Relaxed crystal structures

CuGaCOCl4 (P-1), relaxed in r2SCAN+rVV10:
{"group": "P-1", "cell": {"a": 6.908, "b": 6.664, "c": 8.47, "alpha": 69.72, "beta": 84.25, "gamma": 86.11}, "sites": [["Cu", "2i", 0.242, 0.0257, 0.226], ["Ga", "2i", 0.2502, 0.2177, 0.7609], ["C", "2i", 0.2658, 0.2933, 0.2259], ["O", "2i", 0.2892, 0.4551, 0.2353], ["Cl", "2i", 0.0198, 0.1805, 0.6112], ["Cl", "2i", 0.2082, 0.5043, 0.8216], ["Cl", "2i", 0.2565, 0.9239, 0.9881], ["Cl", "2i", 0.4767, 0.7892, 0.3953]]}

AgCuInGaSe4 (I-4), relaxed in r2SCAN+rVV10:
{"group": "I-4", "cell": {"a": 5.872, "c": 11.296}, "sites": [["Cu", "2a", 0, 0, 0], ["In", "2b", 0, 0, 0.5], ["Ag", "2c", 0, 0.5, 0.25], ["Ga", "2d", 0, 0.5, 0.75], ["Se", "8g", 0.2504, 0.22, 0.124]]}

AgCuInGaS4 (I-4), relaxed in r2SCAN+rVV10:
{"group": "I-4", "cell": {"a": 5.61, "c": 10.71}, "sites": [["Cu", "2a", 0, 0, 0], ["In", "2b", 0, 0, 0.5], ["Ag", "2c", 0, 0.5, 0.25], ["Ga", "2d", 0, 0.5, 0.75], ["S", "8g", 0.2544, 0.2169, 0.1236]]}

AgCuGaAlS4 (I-4), relaxed in r2SCAN+rVV10:
{"group": "I-4", "cell": {"a": 5.477, "c": 10.472}, "sites": [["Cu", "2a", 0, 0, 0], ["Al", "2b", 0, 0, 0.5], ["Ag", "2c", 0, 0.5, 0.25], ["Ga", "2d", 0, 0.5, 0.75], ["S", "8g", 0.2717, 0.2356, 0.1162]]}

LiCuGaAlS4 (I-4), relaxed in r2SCAN+rVV10:
{"group": "I-4", "cell": {"a": 5.373, "c": 10.435}, "sites": [["Cu", "2a", 0, 0, 0], ["Al", "2b", 0, 0, 0.5], ["Li", "2c", 0, 0.5, 0.25], ["Ga", "2d", 0, 0.5, 0.75], ["S", "8g", 0.261, 0.2462, 0.1215]]}

ZnGa2GeP4 (I-4), relaxed in r2SCAN+rVV10:
{"group": "I-4", "cell": {"a": 5.417, "c": 10.843}, "sites": [["Zn", "2a", 0, 0, 0], ["Ga", "2b", 0, 0, 0.5], ["Ga", "2c", 0, 0.5, 0.25], ["Ge", "2d", 0, 0.5, 0.75], ["P", "8g", 0.2521, 0.2469, 0.1241]]}

ZnGaAlGeP4 (I-4), relaxed in r2SCAN+rVV10:
{"group": "I-4", "cell": {"a": 5.43, "c": 10.843}, "sites": [["Zn", "2a", 0, 0, 0], ["Ga", "2b", 0, 0, 0.5], ["Al", "2c", 0, 0.5, 0.25], ["Ge", "2d", 0, 0.5, 0.75], ["P", "8g", 0.2529, 0.2468, 0.1243]]}

LiCuGaAlS4 (P2221), relaxed in r2SCAN+rVV10:
{"group": "P222_1", "cell": {"a": 5.388, "b": 10.389, "c": 5.38}, "sites": [["Cu", "2c", 0, 0.8755, 0.25], ["Ga", "2d", 0.5, 0.1232, 0.25], ["Al", "2c", 0, 0.3733, 0.25], ["Li", "2d", 0.5, 0.626, 0.25], ["S", "2a", 0.2515, 0, 0], ["S", "2b", 0.2306, 0.5, 0], ["S", "4e", 0.2441, 0.2473, 0.4892]]}

CuZnBeGaS4 (P2221), relaxed in r2SCAN+rVV10:
{"group": "P222_1", "cell": {"a": 5.207, "b": 10.288, "c": 5.227}, "sites": [["Cu", "2c", 0, 0.8695, 0.25], ["Ga", "2d", 0.5, 0.1289, 0.25], ["Be", "2c", 0, 0.3796, 0.25], ["Zn", "2d", 0.5, 0.6208, 0.25], ["S", "2a", 0.249, 0, 0], ["S", "2b", 0.2171, 0.5, 0], ["S", "4e", 0.234, 0.259, 0.4824]]}

AgCuGaAlS4 (P2221), relaxed in r2SCAN+rVV10:
{"group": "P222_1", "cell": {"a": 5.49, "b": 10.492, "c": 5.464}, "sites": [["Ag", "2c", 0, 0.8667, 0.25], ["Ga", "2d", 0.5, 0.1305, 0.25], ["Al", "2c", 0, 0.3798, 0.25], ["Cu", "2d", 0.5, 0.6172, 0.25], ["S", "2a", 0.2817, 0, 0], ["S", "2b", 0.2368, 0.5, 0], ["S", "4e", 0.264, 0.2649, 0.4786]]}

AgCuGaBS4 (I-4), relaxed in r2SCAN+rVV10:
{"group": "I-4", "cell": {"a": 5.396, "c": 9.447}, "sites": [["Cu", "2a", 0, 0, 0], ["Ga", "2b", 0, 0, 0.5], ["Ag", "2c", 0, 0.5, 0.25], ["B", "2d", 0, 0.5, 0.75], ["S", "8g", 0.2943, 0.2047, 0.1301]]}

AgCuGaBS4 (P2221), relaxed in r2SCAN+rVV10:
{"group": "P222_1", "cell": {"a": 5.538, "b": 9.601, "c": 5.199}, "sites": [["Cu", "2c", 0, 0.8685, 0.25], ["Ga", "2d", 0.5, 0.139, 0.25], ["B", "2c", 0, 0.3863, 0.25], ["Ag", "2d", 0.5, 0.6148, 0.25], ["S", "2a", 0.2623, 0, 0], ["S", "2b", 0.174, 0.5, 0], ["S", "4e", 0.2104, 0.2671, 0.4551]]}

AgCuGaBS4 (Pc), relaxed in r2SCAN+rVV10:
{"group": "Pn", "cell": {"a": 7.505, "b": 6.099, "c": 6.031, "beta": 89.86}, "sites": [["B", "2a", 0, 0.8108, 0.902], ["Ag", "2a", 0.4955, 0.846, -0.0895], ["Cu", "2a", 0.2507, 0.3211, -0.086], ["Ga", "2a", 0.753, 0.317, -0.0947], ["S", "2a", -0.001, 0.7803, 0.2238], ["S", "2a", 0.5041, 0.8816, 0.3207], ["S", "2a", 0.2888, 0.3269, 0.2866], ["S", "2a", 0.7096, 0.3285, 0.2849]]}
